Relaxed point defects in CdSnSb2 (I-42d)

Each is one defect in a periodic cell, named by the atoms that it adds and removes. Nearby atoms may have rearranged, and its site needn't be the most stable one. Unless it was free, the lattice is the bulk crystal's, which may come from another functional.

Y in place of one Cd atom (Cd23Sb48Sn24Y, charge +1), relaxed in r2SCAN:
96
Lattice="-9.852 -9.852 -6.4874 9.852 -9.852 -6.4874 6.568 -6.568 12.9748" pbc="T T T"
Sb 1.761 -17.978 -11.277
Cd -0.024 -16.41 -9.709
Sb 1.64 -14.786 -8.107
Cd 3.268 -16.429 -6.483
Sn 6.517 -13.193 -6.504
Sn -0.005 -13.137 -6.482
Cd 3.266 -9.859 -6.484
Sb 4.909 -21.317 -4.89
Sb 1.647 -18.064 -4.857
Sb -1.646 -14.781 -4.861
Sb 4.889 -14.805 -4.852
Sb -4.887 -11.502 -4.865
Sb 1.648 -11.502 -4.864
Sb -1.65 -8.219 -4.868
Sb 4.889 -8.212 -4.865
Sb 8.1 -11.564 -4.797
Cd -3.28 -6.582 -3.253
Cd 3.287 -19.694 -3.239
Sn 0 -16.419 -3.235
Sn 6.572 -16.419 -3.239
Cd -3.268 -13.147 -3.229
Cd 3.276 -13.138 -3.239
Cd 9.878 -13.141 -3.229
Sn -6.513 -9.878 -3.2
Sn 0.002 -9.855 -3.243
Sn 6.515 -9.831 -3.194
Cd 3.27 -6.57 -3.233
Sb 4.838 -24.505 -1.706
Sb 1.611 -21.305 -1.636
Sb 4.927 -18.063 -1.622
Sb -4.927 -14.767 -1.621
Sb 1.644 -14.774 -1.62
Sb 8.211 -14.765 -1.625
Sb -1.635 -11.501 -1.62
Sb 4.905 -11.514 -1.596
Sb 11.498 -11.499 -1.609
Sb -4.91 -8.187 -1.604
Sb 1.638 -8.209 -1.619
Sb 8.217 -8.217 -1.61
Sb -1.641 -4.961 -1.618
Sb 4.964 -4.977 -1.63
Cd 6.561 -19.693 0.002
Sn -3.281 -16.416 -0.008
Sn 3.288 -16.417 0.004
Sn 9.848 -16.421 -0.003
Cd 0.009 -13.134 -0.003
Cd 6.573 -13.141 0.006
Sn 9.854 -9.859 0.022
Sn -3.264 -9.84 0.002
Sn 3.273 -9.849 0.017
Cd 0.008 -6.582 0.011
Cd 6.585 -6.584 0.022
Sn 3.35 -3.35 0.03
Sb 4.934 -21.338 1.62
Sb 1.638 -18.066 1.616
Sb 8.195 -18.059 1.616
Sb -1.63 -14.779 1.613
Sb 4.941 -14.783 1.618
Sb 11.495 -14.775 1.615
Sb 1.629 -11.498 1.627
Sb 8.197 -11.5 1.626
Sb -1.626 -8.207 1.631
Sb 4.935 -8.215 1.627
Sb 1.636 -4.94 1.629
Sn 9.84 -19.701 3.239
Cd 0.019 -16.406 3.226
Cd 6.564 -16.425 3.241
Cd 13.104 -16.441 3.225
Sn -3.256 -13.075 3.197
Sn 3.295 -13.134 3.237
Sn 9.845 -13.139 3.249
Cd 6.569 -9.857 3.246
Cd 0.012 -9.844 3.241
Sn 3.287 -19.698 3.255
Sn 3.291 -6.575 3.257
Sb 4.93 -18.054 4.866
Sb 11.477 -18.056 4.87
Sb 1.656 -14.784 4.862
Sb 8.208 -14.798 4.857
Sb -1.639 -11.46 4.87
Sb 4.929 -11.49 4.862
Sb 1.643 -8.218 4.869
Sb 8.205 -8.219 4.86
Y -3.271 -16.416 6.473
Cd 3.292 -16.422 6.484
Sn 6.561 -13.156 6.474
Sn 0.06 -13.075 6.467
Sn 13.07 -13.08 6.512
Cd 3.3 -9.843 6.476
Cd 9.838 -9.839 6.492
Cd 3.289 -3.291 6.493
Sb 1.686 -11.461 8.122
Sb 8.221 -11.523 8.079
Sb 4.92 -8.198 8.101
Sn 6.54 -9.912 9.678
Sb 8.299 -8.348 11.272

Y in place of one Cd atom (Cd11Sb24Sn12Y, atomic moments summing to 0.5 μB), relaxed in HSE06:
48
Lattice="3.284 -9.852 -6.4874 3.284 9.852 -6.4874 9.852 -3.284 6.4874" pbc="T T T"
Y 6.563 0.056 -12.838
Cd 6.604 -3.309 -9.726
Sb 4.929 -4.901 -8.094
Sb 8.226 -1.628 -8.112
Sb 4.959 1.618 -8.133
Sn 6.648 -6.497 -6.519
Cd 9.887 -3.243 -6.481
Sn 6.573 -0.013 -6.487
Cd 3.316 3.272 -6.53
Cd 9.853 3.265 -6.488
Cd 3.279 -3.287 -6.438
Sb 8.256 -4.874 -4.859
Sb 11.524 -1.616 -4.859
Sb 8.206 1.639 -4.87
Sb 4.935 4.915 -4.882
Sb 5.106 -8.063 -4.758
Sb 14.621 -5.032 -4.772
Sb 4.934 -1.632 -4.844
Cd 3.284 0.049 -3.265
Cd 9.861 0.012 -3.251
Sn 6.572 3.283 -3.262
Cd 9.819 6.539 -3.273
Sn 6.636 -9.838 -3.191
Cd 9.852 -6.562 -3.236
Cd 3.302 -6.491 -3.211
Sn 6.577 -3.286 -3.241
Sn 13.074 -3.281 -3.196
Sb 11.524 -11.494 -1.737
Sb 8.237 -8.192 -1.573
Sb 4.964 -4.91 -1.582
Sb 11.47 -4.93 -1.57
Sb 1.627 -1.586 -1.636
Sb 8.209 -1.633 -1.629
Sb 4.947 1.65 -1.623
Sb 11.508 1.649 -1.63
Sb 8.198 4.917 -1.617
Sn 9.911 -9.863 -0.024
Sn 3.261 -3.268 -0.033
Sn 9.814 -3.28 0.001
Cd 6.543 -0.039 0.003
Sn 9.798 3.221 -0.031
Sb 8.186 -4.929 1.609
Sb 4.892 -1.654 1.629
Sb 11.497 -1.632 1.573
Sb 8.172 1.618 1.625
Sb 11.47 -8.2 1.653
Sn 9.842 -6.531 3.238
Sn 9.898 0.026 3.197

Y in place of one Cd atom (Cd11Sb24Sn12Y, charge -1), loosely relaxed in HSE06:
48
Lattice="3.284 -9.852 -6.4874 3.284 9.852 -6.4874 9.852 -3.284 6.4874" pbc="T T T"
Y 6.533 0.084 -12.625
Cd 6.638 -3.346 -9.73
Sb 4.986 1.601 -8.181
Sb 4.932 -4.91 -8.089
Sb 8.233 -1.611 -8.12
Cd 3.36 3.288 -6.587
Sn 6.666 -6.499 -6.523
Cd 9.901 -3.206 -6.463
Sn 6.56 -0.022 -6.481
Cd 9.824 3.217 -6.523
Cd 3.27 -3.32 -6.399
Sb 8.27 -4.863 -4.866
Sb 11.575 -1.589 -4.875
Sb 8.202 1.623 -4.859
Sb 4.96 4.919 -4.92
Sb 4.925 -1.644 -4.824
Sb 5.146 -7.996 -4.701
Sb 14.568 -5.099 -4.721
Cd 9.892 0.007 -3.251
Cd 3.27 0.082 -3.275
Sn 6.571 3.296 -3.269
Cd 9.81 6.535 -3.3
Sn 6.669 -9.798 -3.169
Cd 9.824 -6.568 -3.217
Cd 3.322 -6.395 -3.202
Sn 6.575 -3.31 -3.226
Sn 13.042 -3.296 -3.188
Sb 1.419 -1.34 -1.663
Sb 8.209 -1.628 -1.637
Sb 4.966 1.643 -1.617
Sb 11.514 1.681 -1.635
Sb 8.194 4.919 -1.605
Sb 8.274 -8.211 -1.513
Sb 4.965 -4.872 -1.514
Sb 11.464 -4.948 -1.548
Sn 10.052 -9.961 -0.127
Sn 3.146 -3.157 -0.142
Sn 9.798 -3.288 -0.004
Cd 6.512 -0.094 0.035
Sn 9.758 3.186 -0.014
Sb 11.53 -1.616 1.494
Sb 8.133 -4.945 1.553
Sb 4.829 -1.682 1.644
Sb 11.415 -8.19 1.665
Sb 8.142 1.573 1.656
Sn 9.81 -6.461 3.227
Sn 9.943 -0.013 3.174
Sb 8.48 -1.887 4.674
